Relaxed surfaces of HgIn4P4S (R3m)

Miller indices refer to the conventional cell with roughly a = 4.2 Å, c = 51.6 Å. A slab's termination, or an adsorbate's site, needn't be the most stable one. Unless it was free, the lattice is the bulk crystal's, which may come from another functional.

A (11-20) slab (5 Hg, 20 In, 20 P and 5 S atoms), relaxed in r2SCAN+rVV10:
50
Lattice="7.2024 0 0 2.4008 17.033 0 0 0 22.6566" pbc="T T F"
P 7.307 2.495 6.911
P 4.895 5.91 6.939
P 2.492 9.292 6.933
P 7.314 12.678 6.917
S 4.577 15.89 7.09
In 5.099 3.488 7.581
In 2.679 6.874 7.59
In 7.475 10.251 7.585
In 5.104 13.595 7.606
Hg 7.05 0.254 7.764
Hg 5.766 16.949 9.047
In 1.14 3.223 9.146
P 3.544 2.37 9.229
P 1.136 5.782 9.247
In 5.926 6.612 9.18
In 3.517 10.001 9.177
In 8.329 13.374 9.163
P 5.928 9.17 9.25
P 3.531 12.553 9.258
S 8.215 15.857 9.355
P 7.194 2.448 11.328
In 4.746 3.188 11.328
P 4.77 5.774 11.328
In 2.353 6.618 11.328
P 2.362 9.185 11.328
In 7.143 10.024 11.328
P 7.168 12.591 11.328
In 4.739 13.403 11.328
S 4.73 15.893 11.328
Hg 9.587 17.018 11.328
S 8.215 15.857 13.302
P 3.544 2.37 13.427
P 1.136 5.782 13.41
P 5.928 9.17 13.406
P 3.531 12.553 13.399
In 1.14 3.223 13.51
In 5.926 6.612 13.477
In 3.517 10.001 13.48
In 8.329 13.374 13.494
Hg 5.766 16.949 13.61
Hg 7.05 0.254 14.893
In 5.099 3.488 15.076
In 2.679 6.874 15.066
In 7.475 10.251 15.072
In 5.104 13.595 15.05
S 4.577 15.89 15.567
P 7.307 2.495 15.745
P 4.895 5.91 15.718
P 2.492 9.292 15.723
P 7.314 12.678 15.739

A (0 1 -1 20) slab (5 Hg, 20 In, 20 P and 5 S atoms), relaxed in r2SCAN+rVV10 with the first 10 atoms held:
50
Lattice="4.1583 0 0 0 29.4365 0 0 0 22.8639" pbc="T T F"
S 0 13.211 11.338
P 0 1.498 11.423
In 2.079 2.966 11.418
P 0 7.382 11.419
In 2.079 8.838 11.397
P 0 19.175 11.445
In 2.079 20.634 11.426
P 0 25.051 11.429
In 2.079 26.519 11.424
Hg 2.079 14.817 11.526
S 0 18.944 6.95
P 0 1.35 7.041
P 0 7.215 7.019
P 0 13.185 7.093
P 0 24.875 7.058
In 2.079 2.579 7.687
In 2.079 8.458 7.667
Hg 2.079 20.251 7.666
In 2.079 26.099 7.701
In 2.079 14.401 7.81
In 0 5.945 9.247
In 0 11.813 9.228
In 0 0.049 9.265
P 2.079 10.34 9.343
Hg 0 18.033 9.27
P 2.079 22.08 9.331
In 0 23.552 9.275
P 2.079 28.024 9.348
P 2.079 4.48 9.356
S 2.079 16.264 9.355
S 2.079 10.392 13.359
P 2.079 4.445 13.529
In 0 5.885 13.491
P 2.079 16.234 13.547
P 2.079 22.148 13.507
P 2.079 28.026 13.502
In 0 0.051 13.573
In 0 17.715 13.566
In 0 23.62 13.586
Hg 0 12.147 13.697
Hg 2.079 8.514 14.949
In 2.079 2.54 15.193
In 2.079 14.382 15.248
In 2.079 20.242 15.153
In 2.079 26.132 15.176
S 0 7.264 15.604
P 0 1.313 15.827
P 0 18.996 15.799
P 0 24.901 15.825
P 0 13.125 15.958

A (11-23) slab (10 Hg, 40 In, 40 P and 10 S atoms), relaxed in r2SCAN+rVV10 with the first 40 atoms held:
100
Lattice="14.4048 0 0 -1.2004 17.1594 0 0 0 24.6592" pbc="T T F"
P 6.002 8.923 10.354
P 13.204 8.923 10.354
In 3.601 9.762 10.456
In 10.804 9.762 10.456
P 3.601 12.299 10.766
P 10.804 12.299 10.766
In 1.2 13.118 10.866
In 8.403 13.118 10.866
S 1.2 15.581 11.166
S 8.403 15.581 11.166
Hg 6.002 16.657 11.298
Hg 13.204 16.657 11.298
P 0 1.935 11.595
P 7.202 1.935 11.595
In 4.802 2.757 11.696
In 12.004 2.757 11.696
P 4.802 5.296 12.006
P 12.004 5.296 12.006
In 2.401 6.135 12.108
In 9.603 6.135 12.108
P 2.401 8.671 12.417
P 9.603 8.671 12.417
In 0 9.51 12.52
In 7.202 9.51 12.52
P 0 12.047 12.83
P 7.202 12.047 12.83
In 4.802 12.866 12.93
In 12.004 12.866 12.93
S 4.802 15.33 13.23
S 12.004 15.33 13.23
Hg 2.401 16.405 13.362
Hg 9.603 16.405 13.362
P 3.601 1.683 13.659
P 10.804 1.683 13.659
In 1.2 2.505 13.759
In 8.403 2.505 13.759
P 1.2 5.044 14.069
P 8.403 5.044 14.069
In 6.002 5.883 14.172
In 13.204 5.883 14.172
P 7.284 2.217 7.245
P 0.167 2.539 7.238
P 4.96 5.942 7.67
P 12.144 6.031 7.659
In 5.315 3.447 7.9
Hg 13.97 0.376 7.972
In 12.386 3.572 7.952
P 2.618 9.289 8.114
P 9.797 9.305 8.129
In 2.768 6.803 8.451
In 9.891 6.813 8.472
P 0.32 12.638 8.455
P 7.447 12.677 8.522
In 0.405 10.132 8.844
In 7.581 10.187 8.863
S 4.985 15.845 8.933
S 11.811 15.64 9.1
In 12.487 13.229 9.204
In 5.212 13.46 9.266
In 8.211 2.907 9.403
P 3.623 2.218 9.473
P 10.77 2.344 9.468
In 1.21 2.991 9.584
Hg 2.896 16.987 9.606
Hg 9.61 17.128 9.698
P 1.179 5.531 9.94
P 8.391 5.475 9.964
In 5.997 6.37 9.969
In 13.18 6.385 9.982
P 5.99 8.426 14.471
P 13.178 8.428 14.468
In 3.575 9.242 14.65
In 10.764 9.245 14.654
P 3.602 11.777 14.874
P 10.793 11.814 14.903
In 8.343 12.589 15.044
In 1.222 12.702 15.031
S 8.214 15.13 15.224
S 1.287 15.13 15.318
Hg -0.819 16.456 15.307
In 5.15 2.637 15.427
In 12.361 2.606 15.42
In 2.751 5.938 15.832
In 9.941 5.943 15.836
P 0.17 1.625 15.945
P 7.375 1.658 15.959
Hg 5.464 16.516 16.05
In 0.365 9.276 16.223
P 12.17 4.933 16.329
P 4.975 4.959 16.343
In 7.536 9.297 16.255
Hg 10.176 15.094 16.501
In 12.495 12.519 16.631
In 5.196 12.698 16.612
P 2.56 8.244 16.785
P 9.75 8.262 16.791
P 0.29 11.593 17.181
P 7.381 11.631 17.193
S 4.535 14.802 17.466
S 12.217 14.782 17.544

A (10-11) slab (6 Hg, 24 In, 24 P and 6 S atoms), relaxed in r2SCAN+rVV10 with the first 24 atoms held:
60
Lattice="8.3166 0 0 -2.0792 17.0752 0 0 0 25.1169" pbc="T T F"
P 2.079 9.304 10.762
P 6.237 9.304 10.762
In 2.079 6.756 10.942
In 6.237 6.756 10.942
S 0 16.08 11.488
S 4.158 16.08 11.488
In 0 13.605 11.663
In 4.158 13.605 11.663
P 0 5.998 12.199
P 4.158 5.998 12.199
In 0 3.446 12.379
In 4.158 3.446 12.379
P 2.079 12.866 12.918
P 6.237 12.866 12.918
In 2.079 10.317 13.098
In 6.237 10.317 13.098
P 2.079 2.704 13.634
P 6.237 2.704 13.634
Hg 2.079 0.254 13.807
Hg 6.237 0.254 13.807
P 0 9.558 14.355
P 4.158 9.558 14.355
In 0 7.01 14.534
In 4.158 7.01 14.534
P 3.853 8.977 7.059
In 1.43 8.398 7.689
S 1.725 15.963 7.742
S 5.908 15.962 7.719
In 4.451 6.713 7.941
P 2.122 5.879 8.437
P 6.697 5.88 8.519
In 2.129 13.792 8.499
In 6.266 13.789 8.494
In 1.982 3.498 9.215
In 6.195 3.56 9.228
P 0.02 12.574 9.248
P 4.18 12.575 9.274
In 4.154 9.976 9.405
In -0.05 9.997 9.463
P -0.063 2.331 10.014
P 4.116 2.392 9.975
Hg -1.922 16.871 9.983
Hg 2.255 16.918 9.978
S 6.231 16.045 15.011
S 2.069 16.102 15.014
In 6.235 13.381 15.484
In 2.072 13.524 15.467
P 6.238 6.487 15.885
In 6.237 3.972 16.001
P 2.079 6.765 16.005
In 2.072 3.887 16.211
Hg 0.001 0.972 16.402
Hg 4.147 1.008 16.441
In 0.492 10.433 16.619
In 3.665 10.434 16.618
P 0.022 12.899 16.887
P 4.127 12.902 16.882
P -0.057 3.132 17.383
P 4.206 3.172 17.401
P 2.08 8.515 17.477
